Relaxed crystal structures

GaOF (P-3), relaxed in r2SCAN+rVV10:
{"group": "P-3", "cell": {"a": 5.016, "c": 8.923}, "sites": [["Ga", "2d", "1/3", "2/3", 0.0401], ["Ga", "2c", 0, 0, 0.2247], ["Ga", "2d", "2/3", "1/3", 0.2719], ["O", "6g", 0.3594, 0.3306, 0.1248], ["F", "6g", 0.3145, 0.0251, 0.3642]]}

Ga16TeO24F6 (P-3), relaxed in r2SCAN+rVV10:
{"group": "P-3", "cell": {"a": 4.983, "c": 22.122}, "sites": [["Te", "1a", 0, 0, 0], ["Ga", "2d", "2/3", "1/3", 0.086], ["Ga", "2d", "1/3", "2/3", 0.1046], ["Ga", "2c", 0, 0, 0.1823], ["Ga", "2d", "2/3", "1/3", 0.2116], ["Ga", "2d", "1/3", "2/3", 0.2827], ["Ga", "2c", 0, 0, 0.3121], ["Ga", "2d", "2/3", "1/3", 0.3886], ["Ga", "2d", "1/3", "2/3", 0.4082], ["O", "6g", 0.6712, 0.6858, 0.0488], ["O", "6g", 0.3667, 0.3429, 0.1468], ["O", "6g", 0.3016, 0.0002, 0.2472], ["O", "6g", 0.026, 0.6637, 0.3481], ["F", "6g", 0.9795, 0.3551, 0.4452]]}

Ga8RhO12F3 (P-3), relaxed in r2SCAN+rVV10:
{"group": "P-3", "cell": {"a": 5.012, "c": 22.432}, "sites": [["Ga", "2d", "1/3", "2/3", 0.0133], ["Ga", "2c", 0, 0, 0.0858], ["Ga", "2d", "2/3", "1/3", 0.1129], ["Ga", "2d", "1/3", "2/3", 0.1844], ["Ga", "2c", 0, 0, 0.2125], ["Ga", "2d", "2/3", "1/3", 0.2891], ["Rh", "2d", "1/3", "2/3", 0.3071], ["Ga", "2c", 0, 0, 0.3904], ["Ga", "2d", "2/3", "1/3", 0.4105], ["O", "6g", 0.3636, 0.3336, 0.0497], ["O", "6g", 0.3025, -0.0001, 0.1489], ["O", "6g", 0.0209, 0.6611, 0.2475], ["O", "6g", 0.9644, 0.3237, 0.3502], ["F", "6g", 0.978, 0.6866, 0.446]]}

Ga8O11F2 (C2/m), relaxed in r2SCAN+rVV10:
{"group": "C2/m", "cell": {"a": 48.879, "b": 3.088, "c": 5.798, "beta": 91.45}, "sites": [["Ga", "4i", 0.0218, 0, 0.7534], ["Ga", "4i", 0.5383, 0, 0.2405], ["Ga", "4i", 0.0821, 0, 0.5316], ["Ga", "4i", 0.5988, 0, 0.0188], ["Ga", "4i", 0.6422, 0, 0.5275], ["Ga", "4i", 0.159, 0, 0.0131], ["Ga", "4i", 0.7024, 0, 0.2989], ["Ga", "4i", 0.2203, 0, 0.7819], ["O", "4i", 0.5011, 0, 0.7429], ["O", "4i", 0.0398, 0, 0.0348], ["O", "4i", 0.0416, 0, 0.483], ["O", "4i", 0.5789, 0, 0.2891], ["O", "4i", 0.5807, 0, 0.7378], ["O", "4i", 0.1195, 0, 0.0303], ["O", "4i", 0.1215, 0, 0.5164], ["O", "4i", 0.6602, 0, 0.8086], ["O", "4i", 0.6621, 0, 0.2576], ["O", "4i", 0.1994, 0, 0.0634], ["O", "4i", 0.2007, 0, 0.5157], ["F", "4i", 0.7351, 0, 0.8942], ["F", "4i", 0.7407, 0, 0.3394]]}

Ga16V2O29 (P321), relaxed in r2SCAN+rVV10:
{"group": "P321", "cell": {"a": 4.983, "c": 22.657}, "sites": [["Ga", "2d", "1/3", "2/3", 0.0363], ["Ga", "2c", 0, 0, 0.0625], ["Ga", "2d", "2/3", "1/3", 0.1347], ["Ga", "2d", "1/3", "2/3", 0.1616], ["Ga", "2c", 0, 0, 0.2327], ["Ga", "2d", "2/3", "1/3", 0.2602], ["Ga", "2d", "1/3", "2/3", 0.3386], ["Ga", "2c", 0, 0, 0.3547], ["V", "2d", "2/3", "1/3", 0.4219], ["O", "3e", 0.3034, 0, 0], ["O", "6g", 0.0304, 0.667, 0.0988], ["O", "6g", 0.9687, 0.3325, 0.1973], ["O", "6g", 0.6897, -0.0073, 0.2959], ["O", "6g", 0.6542, 0.6621, 0.3936], ["O", "2d", "2/3", "1/3", 0.4914]]}

Ga4O5F2 (C2/m), relaxed in r2SCAN+rVV10:
{"group": "C2/m", "cell": {"a": 12.149, "b": 3.061, "c": 12.488, "beta": 89.49}, "sites": [["Ga", "4i", 0.8851, 0, 0.0884], ["Ga", "4i", 0.6192, 0, 0.1467], ["Ga", "4i", 0.2642, 0, 0.3033], ["Ga", "4i", 0.9939, 0, 0.3703], ["O", "4i", 0.1518, 0, 0.0531], ["O", "4i", 0.4645, 0, 0.1147], ["O", "4i", 0.7772, 0, 0.1959], ["O", "4i", 0.1073, 0, 0.2582], ["O", "4i", 0.4184, 0, 0.3375], ["F", "4i", 0.7409, 0, 0.3929], ["F", "4i", 0.0936, 0, 0.4777]]}

Ga8O11F2 (C2/m), relaxed in r2SCAN+rVV10:
{"group": "C2/m", "cell": {"a": 12.191, "b": 3.05, "c": 23.9, "beta": 96.36}, "sites": [["Ga", "4i", 0.896, 0, 0.0483], ["Ga", "4i", 0.6387, 0, 0.0749], ["Ga", "4i", 0.2985, 0, 0.1624], ["Ga", "4i", 0.0419, 0, 0.1898], ["Ga", "4i", 0.8346, 0, 0.285], ["Ga", "4i", 0.5756, 0, 0.314], ["Ga", "4i", 0.2391, 0, 0.3972], ["Ga", "4i", 0.9775, 0, 0.4317], ["O", "4i", 0.1588, 0, 0.0263], ["O", "4i", 0.4797, 0, 0.0606], ["O", "4i", 0.7997, 0, 0.1039], ["O", "4i", 0.1374, 0, 0.1337], ["O", "4i", 0.4577, 0, 0.1772], ["O", "4i", 0.7781, 0, 0.2109], ["O", "4i", 0.0956, 0, 0.2647], ["O", "4i", 0.4172, 0, 0.2981], ["O", "4i", 0.739, 0, 0.3407], ["O", "4i", 0.0773, 0, 0.3729], ["O", "4i", 0.3974, 0, 0.4146], ["F", "4i", 0.7276, 0, 0.4444], ["F", "4i", 0.0903, 0, 0.488]]}

InGa7O11F2 (C2/m), relaxed in r2SCAN+rVV10:
{"group": "C2/m", "cell": {"a": 12.415, "b": 3.097, "c": 23.92, "beta": 95.11}, "sites": [["Ga", "4i", 0.8972, 0, 0.0487], ["Ga", "4i", 0.6358, 0, 0.0737], ["Ga", "4i", 0.292, 0, 0.1603], ["Ga", "4i", 0.0313, 0, 0.1864], ["Ga", "4i", 0.8272, 0, 0.282], ["Ga", "4i", 0.5622, 0, 0.3101], ["In", "4i", 0.2294, 0, 0.3981], ["Ga", "4i", 0.9719, 0, 0.4312], ["O", "4i", 0.1539, 0, 0.0257], ["O", "4i", 0.4781, 0, 0.0605], ["O", "4i", 0.7945, 0, 0.1016], ["O", "4i", 0.1331, 0, 0.1327], ["O", "4i", 0.4498, 0, 0.1742], ["O", "4i", 0.7739, 0, 0.2082], ["O", "4i", 0.0795, 0, 0.2611], ["O", "4i", 0.4051, 0, 0.2966], ["O", "4i", 0.7245, 0, 0.3343], ["O", "4i", 0.0602, 0, 0.3682], ["O", "4i", 0.3983, 0, 0.4173], ["F", "4i", 0.7298, 0, 0.4536], ["F", "4i", 0.0865, 0, 0.4836]]}

InGa7O11F2 (C2/m), relaxed in r2SCAN:
{"group": "C2/m", "cell": {"a": 12.461, "b": 3.102, "c": 24.07, "beta": 95.36}, "sites": [["Ga", "4i", 0.8978, 0, 0.0485], ["Ga", "4i", 0.6362, 0, 0.0736], ["Ga", "4i", 0.2937, 0, 0.1596], ["Ga", "4i", 0.0326, 0, 0.1856], ["Ga", "4i", 0.8298, 0, 0.2809], ["Ga", "4i", 0.5645, 0, 0.3091], ["In", "4i", 0.2333, 0, 0.3963], ["Ga", "4i", 0.976, 0, 0.43], ["O", "4i", 0.153, 0, 0.0257], ["O", "4i", 0.4784, 0, 0.0604], ["O", "4i", 0.7952, 0, 0.101], ["O", "4i", 0.1345, 0, 0.1324], ["O", "4i", 0.4515, 0, 0.1734], ["O", "4i", 0.777, 0, 0.2074], ["O", "4i", 0.0803, 0, 0.2601], ["O", "4i", 0.4074, 0, 0.2958], ["O", "4i", 0.7272, 0, 0.3327], ["O", "4i", 0.0634, 0, 0.3671], ["O", "4i", 0.4017, 0, 0.4165], ["F", "4i", 0.7302, 0, 0.4512], ["F", "4i", 0.0869, 0, 0.4835]]}

Ga7RhO11F2 (C2/m), relaxed in r2SCAN+rVV10:
{"group": "C2/m", "cell": {"a": 12.206, "b": 3.068, "c": 23.953, "beta": 95.86}, "sites": [["Ga", "4i", 0.8962, 0, 0.0478], ["Ga", "4i", 0.636, 0, 0.0752], ["Rh", "4i", 0.2974, 0, 0.1602], ["Ga", "4i", 0.0445, 0, 0.1928], ["Ga", "4i", 0.8386, 0, 0.2857], ["Ga", "4i", 0.5789, 0, 0.3154], ["Ga", "4i", 0.2412, 0, 0.3977], ["Ga", "4i", 0.9781, 0, 0.4322], ["O", "4i", 0.1567, 0, 0.0266], ["O", "4i", 0.4778, 0, 0.0609], ["O", "4i", 0.7972, 0, 0.1024], ["O", "4i", 0.1344, 0, 0.1334], ["O", "4i", 0.4632, 0, 0.1805], ["O", "4i", 0.7759, 0, 0.2125], ["O", "4i", 0.1001, 0, 0.2668], ["O", "4i", 0.4202, 0, 0.2986], ["O", "4i", 0.7422, 0, 0.3415], ["O", "4i", 0.0795, 0, 0.3739], ["O", "4i", 0.3992, 0, 0.4151], ["F", "4i", 0.7287, 0, 0.4446], ["F", "4i", 0.0905, 0, 0.4883]]}

Ga8O11F2 (C2/m), relaxed in r2SCAN+rVV10:
{"group": "C2/m", "cell": {"a": 51.065, "b": 3.031, "c": 5.77, "beta": 87.72}, "sites": [["Ga", "4i", 0.0197, 0, 0.7406], ["Ga", "4i", 0.5386, 0, 0.2094], ["Ga", "4i", 0.0787, 0, 0.4885], ["Ga", "4i", 0.6126, 0, 0.1545], ["Ga", "4i", 0.153, 0, 0.4311], ["Ga", "4i", 0.6712, 0, 0.9008], ["Ga", "4i", 0.7118, 0, 0.3849], ["Ga", "4i", 0.2291, 0, 0.8627], ["O", "4i", 0.4995, 0, 0.7414], ["O", "4i", 0.0384, 0, 0.0058], ["O", "4i", 0.0407, 0, 0.4688], ["O", "4i", 0.5763, 0, 0.2582], ["O", "4i", 0.115, 0, 0.3839], ["O", "4i", 0.6506, 0, 0.1741], ["O", "4i", 0.6529, 0, 0.6346], ["O", "4i", 0.1913, 0, 0.9015], ["O", "4i", 0.1913, 0, 0.385], ["O", "4i", 0.7299, 0, 0.6534], ["O", "4i", 0.732, 0, 0.1074], ["F", "4i", 0.5789, 0, 0.7011], ["F", "4i", 0.1127, 0, 0.9413]]}

Ga8O11F2 (C2/m), relaxed in r2SCAN+rVV10:
{"group": "C2/m", "cell": {"a": 12.282, "b": 3.018, "c": 26.406, "beta": 94.8}, "sites": [["Ga", "4i", 0.3276, 0, 0.04], ["Ga", "4i", 0.0675, 0, 0.0633], ["Ga", "4i", 0.7393, 0, 0.142], ["Ga", "4i", 0.3945, 0, 0.2399], ["Ga", "4i", 0.133, 0, 0.2712], ["Ga", "4i", 0.7925, 0, 0.3465], ["Ga", "4i", 0.5303, 0, 0.3721], ["Ga", "4i", 0.2012, 0, 0.448], ["O", "4i", 0.1665, 0, 0.0129], ["O", "4i", 0.4855, 0, 0.0546], ["O", "4i", 0.8102, 0, 0.0835], ["O", "4i", 0.1411, 0, 0.1273], ["O", "4i", 0.3143, 0, 0.1813], ["O", "4i", -0.0209, 0, 0.2547], ["O", "4i", 0.2939, 0, 0.2934], ["O", "4i", 0.6288, 0, 0.3213], ["O", "4i", 0.9494, 0, 0.3637], ["O", "4i", 0.273, 0, 0.3898], ["O", "4i", 0.6097, 0, 0.4349], ["F", "4i", 0.6506, 0, 0.2265], ["F", "4i", 0.8111, 0, 0.4788]]}
